Relaxed structures from a DFT study of NiF2 adsorbed on Ni/Si-terminated NiSi(010) (axes b < a < c)

They can include metastable forms and reference structures, such as a clean host or a free molecule. Learned potentials proposed many of the starting structures, and made any amorphous part.

A slab (F2Ni41Si40), relaxed in rev-vdW-DF2 with the first 32 atoms held:
83
Lattice="11.2008 0 0 -5.6004 10.3126 0 0 0 22.5" pbc="T T F"
Ni 1.742 0.04 6
Ni 7.342 0.04 6
Si -0.473 0.931 6
Si 5.128 0.931 6
Ni 1.058 2.618 6
Ni 6.659 2.618 6
Si 3.273 3.509 6
Si 8.873 3.509 6
Ni 1.742 5.196 6
Ni 7.343 5.196 6
Si -0.473 6.087 6
Si 5.128 6.087 6
Ni 1.058 7.774 6
Ni 6.659 7.774 6
Si -2.328 8.666 6
Si 3.273 8.666 6
Si 2.328 1.647 7.682
Si 7.928 1.647 7.682
Ni -1.058 2.538 7.682
Ni 4.542 2.538 7.682
Si 0.473 4.225 7.682
Si 6.073 4.225 7.682
Ni -1.742 5.117 7.682
Ni 3.858 5.117 7.682
Si -3.273 6.803 7.682
Si 2.328 6.803 7.682
Ni -1.058 7.695 7.682
Ni 4.542 7.695 7.682
Si 0.473 9.382 7.682
Si 6.073 9.382 7.682
Ni -1.742 10.273 7.682
Ni 3.858 10.273 7.682
Si 5.174 0.937 9.316
Si 3.231 3.513 9.306
Ni 1.72 5.206 9.336
Si 5.168 6.114 9.308
Ni 1.043 7.783 9.334
Si -2.348 8.661 9.336
Ni 1.725 0.048 9.381
Ni 7.36 0.059 9.366
Si -0.505 0.944 9.405
Ni 1.031 2.624 9.364
Ni 6.704 2.63 9.395
Si 8.918 3.502 9.399
Ni 7.377 5.192 9.357
Si -0.491 6.073 9.37
Ni 6.658 7.798 9.35
Si 3.275 8.704 9.359
Ni 4.545 2.549 10.928
Ni 3.854 5.146 10.892
Ni -1.723 10.265 10.944
Si 2.408 1.685 10.98
Si 0.465 4.215 11.049
Si 6.013 4.271 10.977
Si -3.261 6.787 11.029
Si 2.326 6.815 10.978
Ni -1.079 7.676 11.009
Ni 4.508 7.703 11.009
Si 0.436 9.36 10.995
Si 7.957 1.631 11.111
Ni -1.729 5.096 11.132
Si 6.049 9.373 11.052
Ni 3.904 10.279 11.131
Ni -1.071 2.53 11.177
Ni 1.832 0.088 12.459
Ni 1.254 2.725 12.542
Ni 6.566 2.695 12.499
Ni 1.806 5.244 12.535
Ni 7.222 5.261 12.543
Ni 1.038 7.785 12.534
Ni 6.635 7.778 12.548
Ni 7.27 0.024 12.561
Si 5.185 0.896 12.583
Si -2.416 8.618 12.639
Si 3.388 3.576 12.672
Si -0.359 6.065 12.671
Si 5.068 6.057 12.682
Si 3.159 8.51 12.702
Si -0.201 1.02 12.813
Si 8.702 3.549 12.752
Ni 3.693 10.249 13.82
F 9.29 3.429 14.264
F -0.485 1.131 14.551

A slab (F2Ni41Si40), relaxed in rev-vdW-DF2 with the first 32 atoms held:
83
Lattice="11.2008 0 0 -5.6004 10.3126 0 0 0 22.5" pbc="T T F"
Ni 1.742 0.04 6
Ni 7.342 0.04 6
Si -0.473 0.931 6
Si 5.128 0.931 6
Ni 1.058 2.618 6
Ni 6.659 2.618 6
Si 3.273 3.509 6
Si 8.873 3.509 6
Ni 1.742 5.196 6
Ni 7.343 5.196 6
Si -0.473 6.087 6
Si 5.128 6.087 6
Ni 1.058 7.774 6
Ni 6.659 7.774 6
Si -2.328 8.666 6
Si 3.273 8.666 6
Si 2.328 1.647 7.682
Si 7.928 1.647 7.682
Ni -1.058 2.538 7.682
Ni 4.542 2.538 7.682
Si 0.473 4.225 7.682
Si 6.073 4.225 7.682
Ni -1.742 5.117 7.682
Ni 3.858 5.117 7.682
Si -3.273 6.803 7.682
Si 2.328 6.803 7.682
Ni -1.058 7.695 7.682
Ni 4.542 7.695 7.682
Si 0.473 9.382 7.682
Si 6.073 9.382 7.682
Ni -1.742 10.273 7.682
Ni 3.858 10.273 7.682
Si 5.164 0.917 9.331
Si 3.235 3.526 9.318
Ni 1.735 5.215 9.338
Si 5.123 6.11 9.348
Si -2.335 8.666 9.345
Si 3.264 8.669 9.348
Ni 1.745 0.046 9.354
Ni 7.36 0.046 9.35
Si -0.467 0.943 9.359
Ni 1.047 2.639 9.367
Ni 6.683 2.63 9.387
Si 8.886 3.527 9.361
Ni 7.351 5.206 9.366
Si -0.474 6.081 9.365
Ni 1.051 7.778 9.37
Ni 6.658 7.789 9.351
Ni 4.532 2.53 10.916
Si 2.345 1.641 11.027
Si 6.003 4.255 10.992
Ni 3.836 5.127 11.001
Si -3.251 6.807 11.03
Ni -1.074 7.695 11.029
Ni 4.504 7.705 11.024
Si 0.46 9.386 11.024
Si 6.073 9.363 11.041
Ni -1.722 10.267 11.005
Ni 3.886 10.273 11.041
Si 7.964 1.623 11.061
Ni -1.063 2.562 11.06
Si 0.519 4.242 11.082
Ni -1.698 5.121 11.1
Si 2.302 6.782 11.066
Ni 6.608 2.672 12.487
Ni 7.263 5.254 12.52
Ni 1.78 0.056 12.569
Ni 7.306 0.079 12.585
Si -0.324 0.915 12.623
Ni 1.116 2.662 12.611
Si 3.295 3.43 12.633
Si 8.717 3.542 12.645
Ni 1.038 7.83 12.575
Ni 6.655 7.786 12.567
Si 5.163 0.934 12.652
Ni 1.833 5.222 12.689
Si -0.383 6.083 12.72
Si 5.138 6.076 12.674
Si -2.402 8.622 12.687
Si 3.17 8.654 12.672
F -1.697 3.497 14.18
Ni 0.026 4.436 14.239
F 1.612 5.069 14.833

A slab (F2Ni41Si40), relaxed in rev-vdW-DF2 with the first 32 atoms held:
83
Lattice="11.2008 0 0 -5.6004 10.3126 0 0 0 22.5" pbc="T T F"
Ni 1.742 0.04 6
Ni 7.342 0.04 6
Si -0.473 0.931 6
Si 5.128 0.931 6
Ni 1.058 2.618 6
Ni 6.659 2.618 6
Si 3.273 3.509 6
Si 8.873 3.509 6
Ni 1.742 5.196 6
Ni 7.343 5.196 6
Si -0.473 6.087 6
Si 5.128 6.087 6
Ni 1.058 7.774 6
Ni 6.659 7.774 6
Si -2.328 8.666 6
Si 3.273 8.666 6
Si 2.328 1.647 7.682
Si 7.928 1.647 7.682
Ni -1.058 2.538 7.682
Ni 4.542 2.538 7.682
Si 0.473 4.225 7.682
Si 6.073 4.225 7.682
Ni -1.742 5.117 7.682
Ni 3.858 5.117 7.682
Si -3.273 6.803 7.682
Si 2.328 6.803 7.682
Ni -1.058 7.695 7.682
Ni 4.542 7.695 7.682
Si 0.473 9.382 7.682
Si 6.073 9.382 7.682
Ni -1.742 10.273 7.682
Ni 3.858 10.273 7.682
Si -0.449 0.946 9.321
Ni 1.072 2.626 9.347
Si 8.857 3.523 9.34
Si -0.461 6.086 9.342
Si 5.151 6.079 9.34
Ni 1.045 7.787 9.339
Si -2.332 8.673 9.347
Si 3.228 8.675 9.315
Ni 1.765 0.05 9.364
Ni 7.329 0.054 9.363
Si 5.123 0.925 9.377
Ni 6.646 2.638 9.368
Si 3.272 3.518 9.356
Ni 1.741 5.214 9.385
Ni 7.346 5.207 9.35
Ni 6.663 7.786 9.363
Ni 4.507 7.708 10.935
Si 2.364 1.628 11.048
Si 7.938 1.653 11.018
Ni -1.077 2.533 10.988
Ni 4.546 2.554 11.041
Si 0.468 4.184 11.025
Ni -1.726 5.118 11.027
Ni 3.864 5.143 11.012
Ni -1.079 7.678 11.001
Si 6.025 9.408 10.988
Ni 3.869 10.289 10.964
Si 6.087 4.267 11.09
Si -3.295 6.767 11.06
Si 2.313 6.859 11.076
Si 0.502 9.317 11.076
Ni -1.697 10.241 11.104
Ni 1.749 5.217 12.537
Ni 6.562 7.846 12.509
Ni 1.702 0.054 12.553
Ni 7.411 0.079 12.556
Si 5.267 0.917 12.649
Ni 1.051 2.624 12.566
Ni 6.679 2.656 12.577
Si 8.789 3.491 12.625
Si -0.349 6.073 12.599
Si -0.435 0.891 12.666
Si 3.186 3.478 12.656
Ni 7.301 5.277 12.718
Si 5.127 6.107 12.661
Ni 1.155 7.85 12.745
Si -2.464 8.604 12.674
Si 3.324 8.677 12.673
Ni -1.424 7.249 14.209
F -2.825 6.084 14.354
F 0.053 8.321 14.452

A slab (F2Ni41Si40), relaxed in rev-vdW-DF2 with the first 32 atoms held:
83
Lattice="11.2008 0 0 -5.6004 10.3126 0 0 0 22.5" pbc="T T F"
Ni 1.742 0.04 6
Ni 7.342 0.04 6
Si -0.473 0.931 6
Si 5.128 0.931 6
Ni 1.058 2.618 6
Ni 6.659 2.618 6
Si 3.273 3.509 6
Si 8.873 3.509 6
Ni 1.742 5.196 6
Ni 7.343 5.196 6
Si -0.473 6.087 6
Si 5.128 6.087 6
Ni 1.058 7.774 6
Ni 6.659 7.774 6
Si -2.328 8.666 6
Si 3.273 8.666 6
Si 2.328 1.647 7.682
Si 7.928 1.647 7.682
Ni -1.058 2.538 7.682
Ni 4.542 2.538 7.682
Si 0.473 4.225 7.682
Si 6.073 4.225 7.682
Ni -1.742 5.117 7.682
Ni 3.858 5.117 7.682
Si -3.273 6.803 7.682
Si 2.328 6.803 7.682
Ni -1.058 7.695 7.682
Ni 4.542 7.695 7.682
Si 0.473 9.382 7.682
Si 6.073 9.382 7.682
Ni -1.742 10.273 7.682
Ni 3.858 10.273 7.682
Si 5.147 0.936 9.347
Si 3.244 3.514 9.333
Si 5.138 6.108 9.334
Ni 1.046 7.781 9.341
Ni 6.662 7.789 9.348
Si -2.335 8.675 9.345
Si 3.259 8.674 9.343
Ni 1.741 0.05 9.369
Ni 7.353 0.052 9.354
Si -0.465 0.931 9.351
Ni 1.048 2.628 9.351
Ni 6.675 2.633 9.395
Si 8.881 3.527 9.357
Ni 1.733 5.206 9.361
Ni 7.356 5.204 9.366
Si -0.475 6.071 9.368
Si 2.343 1.649 11.043
Ni -1.071 2.547 11.036
Ni 4.516 2.546 10.986
Si 6.006 4.266 11.004
Ni 3.843 5.148 10.98
Si -3.249 6.791 11.029
Si 2.313 6.824 11.031
Ni -1.063 7.689 11.003
Ni 4.512 7.703 11.011
Si 0.467 9.367 11.023
Si 6.074 9.355 11.049
Ni -1.719 10.27 11.017
Ni 3.883 10.269 11.043
Si 7.964 1.625 11.057
Si 0.492 4.205 11.072
Ni -1.701 5.109 11.12
Ni 1.781 0.042 12.549
Ni 6.611 2.673 12.48
Ni 7.275 5.244 12.549
Ni 7.331 0.063 12.572
Si -0.338 0.915 12.6
Si 5.211 0.912 12.629
Ni 1.127 2.67 12.629
Si 3.238 3.528 12.642
Ni 1.765 5.258 12.593
Ni 1.065 7.832 12.598
Ni 6.66 7.772 12.563
Si 8.727 3.51 12.656
Si -0.37 6.112 12.687
Si 5.135 6.072 12.686
Si -2.392 8.599 12.663
Si 3.199 8.642 12.678
F 9.454 3.201 14.189
Ni -0.298 1.935 14.536
F 0.937 0.943 15.277

A slab (F2Ni41Si40), relaxed in rev-vdW-DF2 with the first 32 atoms held:
83
Lattice="11.2008 0 0 -5.6004 10.3126 0 0 0 22.5" pbc="T T F"
Ni 1.742 0.04 6
Ni 7.342 0.04 6
Si -0.473 0.931 6
Si 5.128 0.931 6
Ni 1.058 2.618 6
Ni 6.659 2.618 6
Si 3.273 3.509 6
Si 8.873 3.509 6
Ni 1.742 5.196 6
Ni 7.343 5.196 6
Si -0.473 6.087 6
Si 5.128 6.087 6
Ni 1.058 7.774 6
Ni 6.659 7.774 6
Si -2.328 8.666 6
Si 3.273 8.666 6
Si 2.328 1.647 7.682
Si 7.928 1.647 7.682
Ni -1.058 2.538 7.682
Ni 4.542 2.538 7.682
Si 0.473 4.225 7.682
Si 6.073 4.225 7.682
Ni -1.742 5.117 7.682
Ni 3.858 5.117 7.682
Si -3.273 6.803 7.682
Si 2.328 6.803 7.682
Ni -1.058 7.695 7.682
Ni 4.542 7.695 7.682
Si 0.473 9.382 7.682
Si 6.073 9.382 7.682
Ni -1.742 10.273 7.682
Ni 3.858 10.273 7.682
Si 5.138 0.951 9.334
Ni 1.046 2.625 9.341
Ni 6.662 2.632 9.348
Si 3.258 3.518 9.342
Si 8.865 3.519 9.345
Si -0.453 6.092 9.346
Si -2.357 8.67 9.333
Ni 1.732 0.05 9.361
Ni 7.356 0.047 9.366
Si -0.475 0.914 9.368
Ni 1.753 5.208 9.354
Ni 7.341 5.207 9.369
Si 5.135 6.088 9.351
Ni 1.075 7.789 9.395
Ni 6.648 7.785 9.351
Si 3.281 8.683 9.357
Si 7.952 1.635 11.028
Si 2.313 1.667 11.032
Ni -1.063 2.533 11.003
Ni 4.511 2.546 11.011
Si 0.467 4.211 11.023
Si 6.073 4.198 11.048
Ni -1.72 5.115 11.015
Ni 3.883 5.113 11.044
Si -3.258 6.807 11.043
Ni -1.085 7.703 10.985
Ni 4.529 7.703 11.037
Si 0.405 9.422 11.004
Ni -1.757 10.304 10.98
Si 2.362 6.781 11.058
Si 6.093 9.359 11.073
Ni 3.899 10.265 11.12
Ni 7.274 0.088 12.549
Ni 7.382 5.199 12.546
Ni 1.01 7.83 12.481
Ni 1.766 0.101 12.593
Ni 6.66 2.617 12.563
Ni 1.065 2.675 12.597
Ni 1.729 5.219 12.572
Si -0.391 6.068 12.63
Si 5.262 6.07 12.602
Ni 6.727 7.825 12.632
Si -2.362 8.682 12.643
Si 5.134 0.917 12.685
Si -0.369 0.955 12.686
Si 8.809 3.445 12.663
Si 3.198 3.486 12.678
Si 3.125 8.667 12.656
F 3.852 8.359 14.188
Ni 5.295 7.087 14.539
F 6.521 6.092 15.291
